Relaxed surfaces of Ni5Pt3 (R-3m)

Miller indices refer to the conventional cell with roughly a = 5.2 Å, c = 50.9 Å. A slab's termination, or an adsorbate's site, needn't be the most stable one. Unless it was free, the lattice is the bulk crystal's, which may come from another functional.

A (0001) slab with OH added as an adsorbate (HNi20OPt12, net moment 21.8 μB), relaxed in r2SCAN with the first 24 atoms held:
34
Lattice="5.2414 0 0 -2.6207 4.5392 0 0 0 28.8582" pbc="T T F"
Ni 0 0 5.922
Pt -1.302 2.274 5.868
Pt 1.302 2.274 5.868
Pt 0 4.53 5.868
Ni 0 1.456 8.02
Ni -1.36 3.811 8.02
Ni 1.36 3.811 8.02
Pt 2.621 1.513 8.108
Ni 1.296 0.748 10.092
Ni 3.945 0.748 10.092
Pt 0 3.026 10.059
Ni 2.621 3.042 10.092
Pt 0 0 12.148
Ni -1.306 2.272 12.149
Ni 1.306 2.272 12.149
Ni 0 4.535 12.149
Ni 0 1.518 14.209
Pt 2.621 1.513 14.211
Ni -1.306 3.78 14.209
Ni 1.306 3.78 14.209
Ni 1.324 0.765 16.266
Ni 3.917 0.765 16.266
Pt 0 3.026 16.299
Ni 2.621 3.01 16.266
Pt -2.602 4.531 18.245
Ni 1.368 2.231 18.343
Ni 3.883 2.228 18.348
Ni 2.603 0.041 18.419
Pt 0.048 1.568 20.436
Pt 1.267 3.867 20.461
Ni 2.622 1.564 20.602
Pt -1.332 3.788 20.613
O 3.209 2.462 22.249
H 2.505 2.908 22.74

A (0001) slab with OH added as an adsorbate (HNi20OPt12, net moment 22.1 μB), relaxed in r2SCAN with the first 24 atoms held:
34
Lattice="5.2414 0 0 -2.6207 4.5392 0 0 0 28.8582" pbc="T T F"
Ni 0 0 5.922
Pt -1.302 2.274 5.868
Pt 1.302 2.274 5.868
Pt 0 4.53 5.868
Ni 0 1.456 8.02
Ni -1.36 3.811 8.02
Ni 1.36 3.811 8.02
Pt 2.621 1.513 8.108
Ni 1.296 0.748 10.092
Ni 3.945 0.748 10.092
Pt 0 3.026 10.059
Ni 2.621 3.042 10.092
Pt 0 0 12.148
Ni -1.306 2.272 12.149
Ni 1.306 2.272 12.149
Ni 0 4.535 12.149
Ni 0 1.518 14.209
Pt 2.621 1.513 14.211
Ni -1.306 3.78 14.209
Ni 1.306 3.78 14.209
Ni 1.324 0.765 16.266
Ni 3.917 0.765 16.266
Pt 0 3.026 16.299
Ni 2.621 3.01 16.266
Pt 2.616 4.537 18.233
Ni 2.62 0.064 18.377
Ni 1.365 2.237 18.377
Ni 3.872 2.235 18.37
Pt -0.003 1.522 20.468
Pt -1.305 3.776 20.468
Pt 1.302 3.778 20.494
Ni 2.623 1.514 20.588
O 2.456 1.418 22.413
H 3.178 1.835 22.9

A (0001) slab with OH added as an adsorbate (HNi20OPt12, net moment 21.9 μB), relaxed in r2SCAN with the first 24 atoms held:
34
Lattice="5.2414 0 0 -2.6207 4.5392 0 0 0 28.8582" pbc="T T F"
Ni 0 0 5.922
Pt -1.302 2.274 5.868
Pt 1.302 2.274 5.868
Pt 0 4.53 5.868
Ni 0 1.456 8.02
Ni -1.36 3.811 8.02
Ni 1.36 3.811 8.02
Pt 2.621 1.513 8.108
Ni 1.296 0.748 10.092
Ni 3.945 0.748 10.092
Pt 0 3.026 10.059
Ni 2.621 3.042 10.092
Pt 0 0 12.148
Ni -1.306 2.272 12.149
Ni 1.306 2.272 12.149
Ni 0 4.535 12.149
Ni 0 1.518 14.209
Pt 2.621 1.513 14.211
Ni -1.306 3.78 14.209
Ni 1.306 3.78 14.209
Ni 1.324 0.765 16.266
Ni 3.917 0.765 16.266
Pt 0 3.026 16.299
Ni 2.621 3.01 16.266
Pt 5.2 0.024 18.325
Ni 2.627 0.057 18.318
Ni 1.364 2.238 18.328
Ni 3.885 2.235 18.318
Ni 2.769 1.428 20.399
Pt -1.165 3.698 20.417
Pt 0.148 1.433 20.581
Pt 1.453 3.695 20.581
O 0.945 2.481 22.329
H 0.207 2.907 22.783

A (0001) slab with H2O added as an adsorbate (H2Ni20OPt12, net moment 21.2 μB), relaxed in r2SCAN with the first 24 atoms held:
35
Lattice="5.2414 0 0 -2.6207 4.5392 0 0 0 28.8582" pbc="T T F"
Ni 0 0 5.922
Pt -1.302 2.274 5.868
Pt 1.302 2.274 5.868
Pt 0 4.53 5.868
Ni 0 1.456 8.02
Ni -1.36 3.811 8.02
Ni 1.36 3.811 8.02
Pt 2.621 1.513 8.108
Ni 1.296 0.748 10.092
Ni 3.945 0.748 10.092
Pt 0 3.026 10.059
Ni 2.621 3.042 10.092
Pt 0 0 12.148
Ni -1.306 2.272 12.149
Ni 1.306 2.272 12.149
Ni 0 4.535 12.149
Ni 0 1.518 14.209
Pt 2.621 1.513 14.211
Ni -1.306 3.78 14.209
Ni 1.306 3.78 14.209
Ni 1.324 0.765 16.266
Ni 3.917 0.765 16.266
Pt 0 3.026 16.299
Ni 2.621 3.01 16.266
Pt 0 0.001 18.256
Ni 2.619 0.051 18.357
Ni 1.353 2.246 18.355
Ni 3.886 2.246 18.357
Pt -0.019 1.529 20.518
Pt -1.325 3.787 20.538
Pt 1.285 3.785 20.512
Ni 2.595 1.525 20.606
O 2.681 1.46 22.76
H 3.608 1.735 22.849
H 2.702 0.495 22.853
